Relaxed structures from a DFT study of these cases:
- the reaction Hf(NEtMe)4 → C12H31HfN4* + H* (by C-H scission, with the H going to the surface's N; Hf(NEtMe)4 = tetrakis(ethylmethylamido)hafnium) on bare TiN(100)
- the reaction Hf(NEtMe)4 → Hf(NEtMe)3* + NEtMe* (Hf(NEtMe)4 = tetrakis(ethylmethylamido)hafnium) on bare TiN(100)
- tetrakis(ethylmethylamido)hafnium adsorbed on bare TiN(100)
- the reaction Hf(NEtMe)4 → C12H31HfN4* + H* (by C-H scission, on the surface's metal atoms; Hf(NEtMe)4 = tetrakis(ethylmethylamido)hafnium) on bare TiN(100)

They can include metastable forms and reference structures, such as a clean host or a free molecule. Learned potentials proposed many of the starting structures, and made any amorphous part.

A slab (C12H32HfN56Ti52), relaxed in r2SCAN+rVV10 with the first 52 atoms held:
153
Lattice="10.77 0 0 0 10.77 0 0 0 30" pbc="T T F"
N 0 0 6
Ti 2.071 0.414 6
N 4.142 0.828 6
Ti 6.214 1.243 6
N 8.285 1.657 6
Ti 10.356 2.071 6
N 1.657 2.485 6
Ti 3.728 2.9 6
N 5.799 3.314 6
Ti 7.87 3.728 6
N 9.942 4.142 6
Ti 1.243 4.557 6
N 3.314 4.971 6
Ti 5.385 5.385 6
N 7.456 5.799 6
Ti 9.527 6.214 6
N 0.828 6.628 6
Ti 2.9 7.042 6
N 4.971 7.456 6
Ti 7.042 7.87 6
N 9.113 8.285 6
Ti 0.414 8.699 6
N 2.485 9.113 6
Ti 4.557 9.527 6
N 6.628 9.942 6
Ti 8.699 10.356 6
Ti 0 0 8.112
N 2.071 0.414 8.112
Ti 4.142 0.828 8.112
N 6.214 1.243 8.112
Ti 8.285 1.657 8.112
N 10.356 2.071 8.112
Ti 1.657 2.485 8.112
N 3.728 2.9 8.112
Ti 5.799 3.314 8.112
N 7.87 3.728 8.112
Ti 9.942 4.142 8.112
N 1.243 4.557 8.112
Ti 3.314 4.971 8.112
N 5.385 5.385 8.112
Ti 7.456 5.799 8.112
N 9.527 6.214 8.112
Ti 0.828 6.628 8.112
N 2.9 7.042 8.112
Ti 4.971 7.456 8.112
N 7.042 7.87 8.112
Ti 9.113 8.285 8.112
N 0.414 8.699 8.112
Ti 2.485 9.113 8.112
N 4.557 9.527 8.112
Ti 6.628 9.942 8.112
N 8.699 10.356 8.112
Ti 2.048 0.401 10.216
N 4.14 0.828 10.228
Ti 6.223 1.242 10.223
N 8.29 1.653 10.24
Ti 10.36 2.044 10.236
N 1.654 2.49 10.23
Ti 3.727 2.897 10.218
N 5.801 3.312 10.235
Ti 7.874 3.733 10.221
N 9.944 4.144 10.244
Ti 1.237 4.585 10.238
N 3.312 4.972 10.231
Ti 5.382 5.38 10.22
N 7.463 5.799 10.23
Ti 9.551 6.243 10.246
Ti 2.862 7.041 10.217
N 4.969 7.455 10.23
Ti 7.072 7.874 10.224
N 9.114 8.286 10.246
N 2.473 9.11 10.243
Ti 4.553 9.527 10.221
N 6.634 9.942 10.23
N 0.824 6.636 10.274
Ti 8.731 10.34 10.254
N 0.002 10.762 10.264
Ti 0.387 8.694 10.392
Ti 4.146 0.842 12.215
Ti 8.278 1.663 12.231
Ti 1.667 2.499 12.217
Ti 5.798 3.309 12.23
Ti 9.941 4.138 12.227
Ti 3.329 4.963 12.221
Ti 7.442 5.768 12.223
Ti 4.978 7.447 12.206
Ti 2.539 9.12 12.233
Ti 6.595 9.957 12.222
N 2.09 0.425 12.32
N 2.92 7.041 12.33
N 7 7.857 12.321
Ti 9.02 8.263 12.339
Ti 0.032 0.035 12.381
N 6.213 1.246 12.394
N 10.362 2.086 12.378
N 3.732 2.899 12.388
N 7.872 3.723 12.394
N 1.25 4.548 12.38
N 5.383 5.38 12.393
N 9.519 6.192 12.374
Ti 0.867 6.616 12.418
N 4.553 9.526 12.399
N 8.675 10.369 12.38
N 0.4 8.711 12.583
H 1.483 1.838 14.479
H 7.427 6.442 14.501
H 7.541 9.946 14.542
H 3.111 10.601 14.497
H 2.491 4.389 14.606
N 0.294 0.105 14.745
N 1.135 6.86 14.728
N 8.648 8.164 14.675
H 6.582 8.487 14.741
H 9.142 6.103 14.835
H 3.272 7.053 14.768
Hf 10.712 8.704 14.818
H 8.952 0.183 14.919
H 9.735 1.752 14.871
H 2.407 8.559 14.868
H 0.107 5.061 15.013
C 8.326 6.786 15.053
C 7.497 8.993 15.083
C 1.391 0.982 15.176
C 2.365 7.498 15.192
C 9.832 0.726 15.258
C 2.754 0.357 15.386
C 0.92 5.616 15.492
H 3.48 1.142 15.616
C 2.134 4.7 15.591
H 1.102 1.462 16.122
H 1.855 3.792 16.131
H 2.958 5.164 16.135
H 8.058 6.697 16.111
H 2.746 10.421 16.219
H 2.428 7.512 16.287
H 9.818 0.773 16.355
H 0.6 5.845 16.516
C 7.378 9.282 16.575
H 6.526 9.944 16.747
N 0.015 8.79 16.929
H 8.281 9.762 16.957
H 9.723 6.974 17.111
H 7.21 8.373 17.154
H 0.817 10.683 17.237
C 10.216 7.721 17.73
C 0.527 9.814 17.821
H 2.547 9.044 18.07
H 0.193 7.185 18.333
H 9.461 8.111 18.434
H 10.489 10.151 18.498
C 1.72 9.402 18.688
H 2.076 10.257 19.269
H 1.463 8.612 19.395

A slab (C12H32HfN56Ti52), relaxed in r2SCAN+rVV10 with the first 52 atoms held:
153
Lattice="10.77 0 0 0 10.77 0 0 0 30" pbc="T T F"
N 0 0 6
Ti 2.071 0.414 6
N 4.142 0.828 6
Ti 6.214 1.243 6
N 8.285 1.657 6
Ti 10.356 2.071 6
N 1.657 2.485 6
Ti 3.728 2.9 6
N 5.799 3.314 6
Ti 7.87 3.728 6
N 9.942 4.142 6
Ti 1.243 4.557 6
N 3.314 4.971 6
Ti 5.385 5.385 6
N 7.456 5.799 6
Ti 9.527 6.214 6
N 0.828 6.628 6
Ti 2.9 7.042 6
N 4.971 7.456 6
Ti 7.042 7.87 6
N 9.113 8.285 6
Ti 0.414 8.699 6
N 2.485 9.113 6
Ti 4.557 9.527 6
N 6.628 9.942 6
Ti 8.699 10.356 6
Ti 0 0 8.112
N 2.071 0.414 8.112
Ti 4.142 0.828 8.112
N 6.214 1.243 8.112
Ti 8.285 1.657 8.112
N 10.356 2.071 8.112
Ti 1.657 2.485 8.112
N 3.728 2.9 8.112
Ti 5.799 3.314 8.112
N 7.87 3.728 8.112
Ti 9.942 4.142 8.112
N 1.243 4.557 8.112
Ti 3.314 4.971 8.112
N 5.385 5.385 8.112
Ti 7.456 5.799 8.112
N 9.527 6.214 8.112
Ti 0.828 6.628 8.112
N 2.9 7.042 8.112
Ti 4.971 7.456 8.112
N 7.042 7.87 8.112
Ti 9.113 8.285 8.112
N 0.414 8.699 8.112
Ti 2.485 9.113 8.112
N 4.557 9.527 8.112
Ti 6.628 9.942 8.112
N 8.699 10.356 8.112
N 10.766 0.013 10.244
Ti 2.057 0.437 10.216
N 4.146 0.831 10.23
Ti 6.241 1.251 10.238
Ti 3.702 2.896 10.235
N 5.801 3.313 10.244
Ti 7.9 3.703 10.247
N 9.943 4.141 10.246
N 3.31 4.965 10.24
Ti 5.39 5.382 10.221
N 7.456 5.794 10.229
Ti 9.532 6.183 10.224
N 0.83 6.623 10.23
Ti 2.901 7.032 10.222
N 4.97 7.454 10.235
Ti 7.038 7.875 10.219
N 9.112 8.286 10.23
Ti 0.414 8.705 10.221
N 2.485 9.115 10.228
Ti 4.554 9.528 10.219
N 6.629 9.945 10.231
Ti 8.698 10.392 10.216
N 8.294 1.661 10.274
N 1.65 2.484 10.264
Ti 1.227 4.526 10.254
Ti 10.353 2.099 10.391
Ti 4.157 0.818 12.218
Ti 5.795 3.315 12.227
Ti 3.319 4.977 12.231
Ti 7.426 5.814 12.223
Ti 0.844 6.661 12.222
Ti 4.967 7.457 12.231
Ti 9.103 8.278 12.206
Ti 2.5 9.109 12.215
Ti 6.621 9.928 12.22
Ti 0.007 10.716 12.233
N 2.082 0.395 12.32
Ti 9.921 4.235 12.339
N 9.514 6.255 12.32
N 8.698 10.335 12.33
N 6.205 1.235 12.379
Ti 8.272 1.618 12.417
Ti 1.693 2.453 12.382
N 3.743 2.894 12.379
N 7.849 3.737 12.374
N 1.256 4.581 12.38
N 5.38 5.384 12.395
N 2.904 7.043 12.393
N 7.037 7.873 12.394
N 0.413 8.703 12.398
N 4.556 9.524 12.388
N 10.368 2.086 12.582
H 3.489 0.994 14.481
H 0.835 5.709 14.544
H 8.101 5.83 14.502
H 1.48 10.142 14.496
H 6.06 10.741 14.618
N 8.51 1.355 14.726
N 1.76 2.189 14.744
N 9.821 4.606 14.674
H 10.149 6.672 14.743
Hf 10.359 2.542 14.816
H 7.759 4.115 14.838
H 8.689 9.986 14.774
H 10.2 0.073 14.868
H 3.411 3.511 14.873
H 1.845 4.301 14.917
H 6.704 2.378 14.977
C 8.444 4.931 15.054
C 10.653 5.756 15.084
C 9.14 0.122 15.195
C 2.633 1.089 15.177
C 2.384 3.419 15.258
C 2.003 10.498 15.386
C 7.26 1.578 15.478
C 6.349 0.362 15.597
H 2.785 9.771 15.622
H 5.428 0.654 16.108
H 3.112 1.378 16.124
H 8.357 5.2 16.111
H 6.806 10.329 16.176
H 1.293 10.51 16.216
H 9.156 0.063 16.29
H 2.429 3.434 16.354
H 7.479 1.922 16.496
C 0.17 5.871 16.578
H 0.836 6.721 16.751
N 10.446 2.465 16.928
H 0.646 4.966 16.958
H 8.632 3.53 17.107
H 1.57 1.664 17.238
H 10.031 6.042 17.155
C 9.374 3.03 17.727
C 0.701 1.957 17.821
H 10.696 10.71 18.081
H 8.833 2.28 18.322
H 9.763 3.779 18.438
H 1.039 2.768 18.494
C 0.289 0.769 18.694
H 1.145 0.413 19.272
H 10.272 1.03 19.403

A slab (C12H32HfN56Ti52), relaxed in r2SCAN+rVV10 with the first 52 atoms held:
153
Lattice="10.77 0 0 0 10.77 0 0 0 30" pbc="T T F"
N 0 0 6
Ti 2.071 0.414 6
N 4.142 0.828 6
Ti 6.214 1.243 6
N 8.285 1.657 6
Ti 10.356 2.071 6
N 1.657 2.485 6
Ti 3.728 2.9 6
N 5.799 3.314 6
Ti 7.87 3.728 6
N 9.942 4.142 6
Ti 1.243 4.557 6
N 3.314 4.971 6
Ti 5.385 5.385 6
N 7.456 5.799 6
Ti 9.527 6.214 6
N 0.828 6.628 6
Ti 2.9 7.042 6
N 4.971 7.456 6
Ti 7.042 7.87 6
N 9.113 8.285 6
Ti 0.414 8.699 6
N 2.485 9.113 6
Ti 4.557 9.527 6
N 6.628 9.942 6
Ti 8.699 10.356 6
Ti 0 0 8.112
N 2.071 0.414 8.112
Ti 4.142 0.828 8.112
N 6.214 1.243 8.112
Ti 8.285 1.657 8.112
N 10.356 2.071 8.112
Ti 1.657 2.485 8.112
N 3.728 2.9 8.112
Ti 5.799 3.314 8.112
N 7.87 3.728 8.112
Ti 9.942 4.142 8.112
N 1.243 4.557 8.112
Ti 3.314 4.971 8.112
N 5.385 5.385 8.112
Ti 7.456 5.799 8.112
N 9.527 6.214 8.112
Ti 0.828 6.628 8.112
N 2.9 7.042 8.112
Ti 4.971 7.456 8.112
N 7.042 7.87 8.112
Ti 9.113 8.285 8.112
N 0.414 8.699 8.112
Ti 2.485 9.113 8.112
N 4.557 9.527 8.112
Ti 6.628 9.942 8.112
N 8.699 10.356 8.112
Ti 2.064 0.398 10.212
N 4.141 0.829 10.228
Ti 6.219 1.247 10.22
N 8.289 1.655 10.237
Ti 10.358 2.063 10.232
N 1.656 2.487 10.238
Ti 3.729 2.899 10.219
N 5.802 3.316 10.236
Ti 7.875 3.737 10.228
N 9.942 4.147 10.238
Ti 1.235 4.585 10.231
N 3.312 4.974 10.236
Ti 5.384 5.384 10.218
N 7.462 5.802 10.235
Ti 2.867 7.047 10.232
N 4.97 7.457 10.234
Ti 7.07 7.875 10.225
N 2.474 9.107 10.239
Ti 4.548 9.528 10.218
N 6.629 9.944 10.224
Ti 8.716 10.339 10.229
Ti 9.548 6.24 10.257
N 0.826 6.629 10.265
N 9.115 8.285 10.256
N 0.002 10.76 10.261
Ti 0.396 8.673 10.374
Ti 4.143 0.841 12.217
Ti 8.279 1.661 12.228
Ti 1.665 2.489 12.225
Ti 5.803 3.313 12.232
Ti 9.939 4.125 12.233
Ti 3.335 4.965 12.227
Ti 7.446 5.786 12.228
Ti 4.976 7.453 12.21
Ti 6.606 9.961 12.214
Ti 0.019 0.024 12.276
N 2.078 0.429 12.333
N 1.26 4.536 12.348
N 7.013 7.874 12.332
Ti 2.516 9.123 12.252
N 8.681 10.372 12.344
N 6.213 1.248 12.39
N 10.364 2.067 12.409
N 3.733 2.902 12.392
N 7.871 3.727 12.397
N 5.387 5.386 12.393
N 9.513 6.198 12.375
Ti 0.853 6.594 12.391
N 2.919 7.039 12.368
Ti 9.053 8.308 12.363
N 4.557 9.532 12.361
N 0.4 8.694 12.606
H 6.941 9.49 14.376
H 3.176 0.063 14.529
H 10.066 5.105 14.538
H 3.003 9.069 14.454
H 7.133 6.968 14.648
H 9.044 0.325 14.717
H 8.747 6.26 14.745
N 0.919 6.419 14.723
N 8.71 8.38 14.726
H 0.85 4.331 14.769
H 2.786 5.424 14.905
H 2.89 7.178 14.959
Hf 0.077 8.416 14.967
C 2.744 9.962 15.047
C 0.227 5.168 15.112
C 8.13 7.08 15.102
C 7.745 9.409 15.135
H 0.786 1.342 15.175
C 2.278 6.334 15.272
N 1.328 10.072 15.256
C 8.317 0 15.467
H 7.517 0.744 15.5
C 0.964 0.55 15.928
H 7.193 9.049 16.015
H 3.316 9.833 15.981
H 8.008 6.978 16.186
H 0.012 0.391 16.438
H 2.282 6.283 16.367
H 8.807 10.751 16.441
H 2.893 1.432 16.464
C 10.671 4.96 16.585
H 10.066 4.055 16.683
C 1.966 1.107 16.939
H 10.122 5.804 17.003
N 10.59 8.362 17.053
H 0.802 4.813 17.182
H 1.901 8.542 17.213
H 1.524 1.982 17.421
H 8.519 8.55 17.352
H 2.213 0.384 17.717
C 9.431 8.367 17.914
C 1.024 8.507 17.867
H 0.994 9.483 18.384
H 1.335 6.441 18.482
H 9.286 7.425 18.468
H 9.508 9.162 18.674
C 1.259 7.432 18.927
H 2.19 7.639 19.46
H 0.458 7.407 19.667

A slab (C12H32HfN56Ti52), relaxed in r2SCAN+rVV10 with the first 52 atoms held:
153
Lattice="10.77 0 0 0 10.77 0 0 0 30" pbc="T T F"
N 0 0 6
Ti 2.071 0.414 6
N 4.142 0.828 6
Ti 6.214 1.243 6
N 8.285 1.657 6
Ti 10.356 2.071 6
N 1.657 2.485 6
Ti 3.728 2.9 6
N 5.799 3.314 6
Ti 7.87 3.728 6
N 9.942 4.142 6
Ti 1.243 4.557 6
N 3.314 4.971 6
Ti 5.385 5.385 6
N 7.456 5.799 6
Ti 9.527 6.214 6
N 0.828 6.628 6
Ti 2.9 7.042 6
N 4.971 7.456 6
Ti 7.042 7.87 6
N 9.113 8.285 6
Ti 0.414 8.699 6
N 2.485 9.113 6
Ti 4.557 9.527 6
N 6.628 9.942 6
Ti 8.699 10.356 6
Ti 0 0 8.112
N 2.071 0.414 8.112
Ti 4.142 0.828 8.112
N 6.214 1.243 8.112
Ti 8.285 1.657 8.112
N 10.356 2.071 8.112
Ti 1.657 2.485 8.112
N 3.728 2.9 8.112
Ti 5.799 3.314 8.112
N 7.87 3.728 8.112
Ti 9.942 4.142 8.112
N 1.243 4.557 8.112
Ti 3.314 4.971 8.112
N 5.385 5.385 8.112
Ti 7.456 5.799 8.112
N 9.527 6.214 8.112
Ti 0.828 6.628 8.112
N 2.9 7.042 8.112
Ti 4.971 7.456 8.112
N 7.042 7.87 8.112
Ti 9.113 8.285 8.112
N 0.414 8.699 8.112
Ti 2.485 9.113 8.112
N 4.557 9.527 8.112
Ti 6.628 9.942 8.112
N 8.699 10.356 8.112
Ti 2.07 0.415 10.217
N 4.144 0.828 10.232
Ti 6.228 1.216 10.234
N 8.286 1.65 10.229
Ti 10.348 2.057 10.226
N 1.654 2.484 10.236
Ti 3.725 2.908 10.219
N 5.8 3.312 10.229
Ti 7.87 3.731 10.223
N 9.941 4.143 10.232
Ti 1.245 4.557 10.221
N 3.316 4.973 10.232
Ti 5.389 5.403 10.213
N 7.455 5.81 10.243
Ti 9.513 6.233 10.223
N 0.828 6.628 10.231
Ti 2.908 7.041 10.232
Ti 0.383 8.693 10.231
N 2.486 9.112 10.237
Ti 4.589 9.521 10.225
N 10.764 10.765 10.238
N 4.982 7.462 10.256
N 9.11 8.284 10.262
N 6.63 9.941 10.264
Ti 8.68 10.33 10.267
Ti 7.059 7.899 10.376
Ti 0.014 0.009 12.229
Ti 4.116 0.844 12.215
Ti 8.29 1.677 12.239
Ti 1.655 2.488 12.232
Ti 5.787 3.312 12.208
Ti 9.955 4.134 12.214
Ti 3.313 4.962 12.234
Ti 7.457 5.763 12.246
Ti 0.847 6.615 12.224
Ti 2.485 9.117 12.216
N 6.198 1.271 12.347
N 5.379 5.374 12.344
N 9.538 6.191 12.328
Ti 4.957 7.432 12.273
N 4.536 9.535 12.337
N 2.071 0.414 12.395
N 10.361 2.074 12.389
N 3.725 2.9 12.392
N 7.868 3.732 12.374
N 1.242 4.553 12.392
N 2.904 7.044 12.386
Ti 9.162 8.262 12.386
N 0.439 8.695 12.355
Ti 6.588 9.996 12.387
N 8.713 10.366 12.392
N 7.044 7.874 12.619
H 8.455 0.834 14.305
H 6.235 4.563 14.647
H 9.748 6.026 14.612
H 3.303 6.171 14.624
H 7.758 2.44 14.669
H 7.735 5.492 14.694
H 0.42 7.031 14.704
N 9.37 8.08 14.682
N 6.326 10.171 14.733
H 0.281 9.353 14.8
H 4.209 10.451 14.804
H 5.742 1.393 14.856
H 4.707 8.784 14.868
H 9.494 10.176 14.925
C 7.88 1.416 15.034
Hf 7.226 8.233 14.979
H 4.048 4.622 15.103
C 10.157 6.91 15.1
C 6.773 5.336 15.217
C 10.035 9.276 15.215
C 4.989 9.788 15.209
C 6.529 0.756 15.286
N 6.033 6.57 15.343
C 3.709 5.598 15.464
H 8.506 1.469 15.928
C 4.834 6.378 16.146
H 7.038 4.901 16.197
H 2.894 5.419 16.171
H 10.11 9.265 16.305
H 4.939 9.82 16.306
H 6.334 0.722 16.365
H 4.454 7.355 16.452
C 10.259 6.641 16.597
H 0.083 5.738 16.751
H 8.251 10.461 16.92
H 9.272 6.479 17.032
H 5.099 5.852 17.078
H 10.739 7.45 17.148
N 7.396 8.539 17.057
H 6.966 6.581 17.638
C 7.908 9.752 17.669
C 7.173 7.548 18.099
H 8.767 9.536 18.327
H 7.162 10.27 18.289
H 5.111 8.069 18.543
H 8.099 7.416 18.687
C 6.045 7.884 19.076
H 6.275 8.767 19.673
H 5.885 7.053 19.768

A slab (C12H32HfN56Ti52), relaxed in r2SCAN+rVV10 with the first 52 atoms held:
153
Lattice="10.77 0 0 0 10.77 0 0 0 30" pbc="T T F"
N 0 0 6
Ti 2.071 0.414 6
N 4.142 0.828 6
Ti 6.214 1.243 6
N 8.285 1.657 6
Ti 10.356 2.071 6
N 1.657 2.485 6
Ti 3.728 2.9 6
N 5.799 3.314 6
Ti 7.87 3.728 6
N 9.942 4.142 6
Ti 1.243 4.557 6
N 3.314 4.971 6
Ti 5.385 5.385 6
N 7.456 5.799 6
Ti 9.527 6.214 6
N 0.828 6.628 6
Ti 2.9 7.042 6
N 4.971 7.456 6
Ti 7.042 7.87 6
N 9.113 8.285 6
Ti 0.414 8.699 6
N 2.485 9.113 6
Ti 4.557 9.527 6
N 6.628 9.942 6
Ti 8.699 10.356 6
Ti 0 0 8.112
N 2.071 0.414 8.112
Ti 4.142 0.828 8.112
N 6.214 1.243 8.112
Ti 8.285 1.657 8.112
N 10.356 2.071 8.112
Ti 1.657 2.485 8.112
N 3.728 2.9 8.112
Ti 5.799 3.314 8.112
N 7.87 3.728 8.112
Ti 9.942 4.142 8.112
N 1.243 4.557 8.112
Ti 3.314 4.971 8.112
N 5.385 5.385 8.112
Ti 7.456 5.799 8.112
N 9.527 6.214 8.112
Ti 0.828 6.628 8.112
N 2.9 7.042 8.112
Ti 4.971 7.456 8.112
N 7.042 7.87 8.112
Ti 9.113 8.285 8.112
N 0.414 8.699 8.112
Ti 2.485 9.113 8.112
N 4.557 9.527 8.112
Ti 6.628 9.942 8.112
N 8.699 10.356 8.112
N 0.002 0 10.249
Ti 2.057 0.408 10.227
N 4.141 0.834 10.233
Ti 6.22 1.241 10.223
N 8.287 1.652 10.233
Ti 10.36 2.048 10.23
N 1.66 2.488 10.234
Ti 3.729 2.932 10.221
N 5.802 3.312 10.227
Ti 7.865 3.728 10.22
N 9.948 4.143 10.239
Ti 1.273 4.566 10.216
Ti 5.354 5.376 10.207
N 7.453 5.796 10.229
Ti 9.538 6.24 10.224
Ti 2.891 7.012 10.223
N 4.972 7.455 10.234
Ti 7.067 7.873 10.229
N 9.114 8.286 10.238
Ti 4.549 9.522 10.221
N 6.63 9.941 10.231
N 3.315 4.971 10.26
N 0.826 6.634 10.261
N 2.477 9.103 10.258
Ti 8.724 10.338 10.256
Ti 0.39 8.711 10.396
Ti 4.148 0.834 12.215
Ti 8.27 1.667 12.226
Ti 1.679 2.516 12.221
Ti 5.807 3.308 12.227
Ti 9.924 4.129 12.217
Ti 7.461 5.768 12.211
Ti 4.982 7.442 12.222
Ti 2.56 9.114 12.249
Ti 6.596 9.956 12.224
Ti 0.024 0.109 12.329
N 5.415 5.386 12.306
Ti 0.854 6.545 12.259
N 7.003 7.85 12.344
Ti 9.003 8.248 12.328
N 2.088 0.431 12.361
N 6.213 1.242 12.391
N 10.362 2.101 12.367
N 3.74 2.894 12.367
N 7.873 3.725 12.396
N 1.245 4.553 12.374
N 9.526 6.194 12.368
N 2.904 7.036 12.373
N 4.555 9.525 12.4
N 8.69 10.364 12.388
Ti 3.359 4.964 12.548
N 0.394 8.701 12.59
N 3.639 5.014 14.521
H 5.641 2.944 14.638
Hf 10.764 8.897 14.626
H 7.606 9.956 14.554
H 2.77 10.408 14.564
H 8.737 0.67 14.743
N 8.761 8.219 14.685
N 0.04 0.241 14.828
H 1.453 1.802 14.802
H 5.294 6.334 14.799
H 7.656 6.423 14.842
H 3.683 7.094 14.811
H 6.69 8.475 14.831
H 9.786 2.088 14.867
H 3.201 3.035 14.949
H 9.415 6.212 14.852
H 1.319 5.846 15.125
C 4.235 6.192 15.103
C 7.604 9.016 15.117
C 9.649 1.052 15.203
C 8.608 6.855 15.2
C 1.218 0.904 15.402
C 3.788 3.855 15.37
C 2.45 0.031 15.533
C 5.23 3.37 15.563
H 3.283 0.615 15.933
H 5.889 4.18 15.882
N 0.785 7.66 16.043
C 1.113 6.255 16.118
H 4.236 6.155 16.204
H 2.282 9.961 16.21
H 9.505 1.073 16.293
H 5.283 2.575 16.314
H 8.585 6.821 16.296
H 0.957 1.286 16.401
H 3.366 4.067 16.37
H 0.288 5.68 16.571
C 7.549 9.338 16.607
H 2.011 6.062 16.716
H 6.699 9.995 16.811
H 8.455 9.851 16.937
H 7.427 8.44 17.215
H 0.147 9.287 17.198
C 0.484 8.242 17.345
H 10.4 7.72 17.813
H 2.535 8.714 17.895
C 1.648 8.254 18.334
H 1.912 7.239 18.632
H 1.379 8.807 19.237

A slab (C12H32HfN56Ti52), relaxed in r2SCAN+rVV10 with the first 52 atoms held:
153
Lattice="10.77 0 0 0 10.77 0 0 0 30" pbc="T T F"
N 0 0 6
Ti 2.071 0.414 6
N 4.142 0.828 6
Ti 6.214 1.243 6
N 8.285 1.657 6
Ti 10.356 2.071 6
N 1.657 2.485 6
Ti 3.728 2.9 6
N 5.799 3.314 6
Ti 7.87 3.728 6
N 9.942 4.142 6
Ti 1.243 4.557 6
N 3.314 4.971 6
Ti 5.385 5.385 6
N 7.456 5.799 6
Ti 9.527 6.214 6
N 0.828 6.628 6
Ti 2.9 7.042 6
N 4.971 7.456 6
Ti 7.042 7.87 6
N 9.113 8.285 6
Ti 0.414 8.699 6
N 2.485 9.113 6
Ti 4.557 9.527 6
N 6.628 9.942 6
Ti 8.699 10.356 6
Ti 0 0 8.112
N 2.071 0.414 8.112
Ti 4.142 0.828 8.112
N 6.214 1.243 8.112
Ti 8.285 1.657 8.112
N 10.356 2.071 8.112
Ti 1.657 2.485 8.112
N 3.728 2.9 8.112
Ti 5.799 3.314 8.112
N 7.87 3.728 8.112
Ti 9.942 4.142 8.112
N 1.243 4.557 8.112
Ti 3.314 4.971 8.112
N 5.385 5.385 8.112
Ti 7.456 5.799 8.112
N 9.527 6.214 8.112
Ti 0.828 6.628 8.112
N 2.9 7.042 8.112
Ti 4.971 7.456 8.112
N 7.042 7.87 8.112
Ti 9.113 8.285 8.112
N 0.414 8.699 8.112
Ti 2.485 9.113 8.112
N 4.557 9.527 8.112
Ti 6.628 9.942 8.112
N 8.699 10.356 8.112
Ti 2.029 0.436 10.227
N 4.137 0.829 10.243
Ti 6.239 1.25 10.231
N 1.645 2.484 10.243
Ti 3.707 2.894 10.238
N 5.801 3.31 10.236
Ti 1.225 4.521 10.218
N 3.313 4.966 10.235
Ti 5.397 5.375 10.229
N 7.461 5.792 10.235
Ti 9.532 6.186 10.215
N 0.829 6.628 10.224
Ti 2.903 7.035 10.22
N 4.973 7.454 10.237
Ti 7.042 7.876 10.227
N 9.114 8.287 10.232
Ti 0.409 8.731 10.216
N 2.485 9.118 10.236
Ti 4.557 9.531 10.226
N 6.635 9.946 10.239
Ti 8.721 10.395 10.236
N 10.768 0.007 10.275
N 8.289 1.66 10.277
Ti 10.349 2.065 10.329
Ti 7.897 3.703 10.251
N 9.943 4.133 10.26
Ti 4.137 0.823 12.227
Ti 5.774 3.309 12.247
Ti 3.319 4.979 12.228
Ti 7.451 5.802 12.229
Ti 0.843 6.641 12.209
Ti 4.973 7.454 12.233
Ti 9.113 8.271 12.209
Ti 2.501 9.105 12.227
Ti 6.615 9.928 12.239
N 2.09 0.406 12.331
N 6.193 1.23 12.344
N 1.254 4.585 12.289
N 9.532 6.235 12.324
N 0.423 8.676 12.332
N 8.706 10.335 12.322
Ti 8.238 1.663 12.441
Ti 1.662 2.497 12.362
N 3.728 2.901 12.387
N 7.861 3.733 12.369
Ti 9.963 4.203 12.395
N 5.385 5.388 12.387
N 2.905 7.04 12.38
N 7.047 7.869 12.392
N 4.556 9.523 12.391
N 10.335 2.071 12.504
Ti 0.031 10.716 12.493
H 1.354 2.743 14.125
H 6.001 3.578 14.435
H 0.507 6.219 14.385
N 10.124 4.443 14.606
H 2.358 4.475 14.591
H 8.006 4.681 14.56
H 8.377 10.123 14.563
N 0.229 10.634 14.589
H 6.685 10.678 14.624
N 8.168 1.454 14.693
H 8.919 6.189 14.739
H 1.687 8.211 14.682
H 10.024 8.755 14.677
H 5.393 1.914 14.752
H 2.212 0.67 14.866
Hf 10.399 2.119 14.905
C 7.718 0.093 14.997
C 8.885 5.128 15.026
C 0.411 5.354 15.083
C 5.972 2.744 15.156
C 1.213 0.65 15.311
C 10.708 9.371 15.281
C 1.796 4.85 15.444
C 7.38 2.341 15.585
C 1.193 8.566 15.593
H 7.948 3.237 15.798
H 2.347 5.677 15.902
H 5.421 3.147 16.01
H 0.031 5.849 15.986
H 8.745 5.096 16.115
H 1.909 9.171 16.148
H 7.663 10.687 16.08
H 1.742 4.03 16.164
H 0.947 7.695 16.2
H 10.184 9.558 16.229
H 1.271 0.378 16.37
H 7.292 1.838 16.556
H 9.576 0.491 16.886
N 10.184 2.502 16.934
H 10.425 4.522 17.317
C 9.846 1.267 17.61
C 10.261 3.598 17.869
H 10.667 0.851 18.214
H 8.976 1.393 18.275
H 1.564 3.31 18.438
H 9.295 3.716 18.396
C 0.595 3.461 18.919
H 0.651 4.362 19.534
H 0.417 2.618 19.587
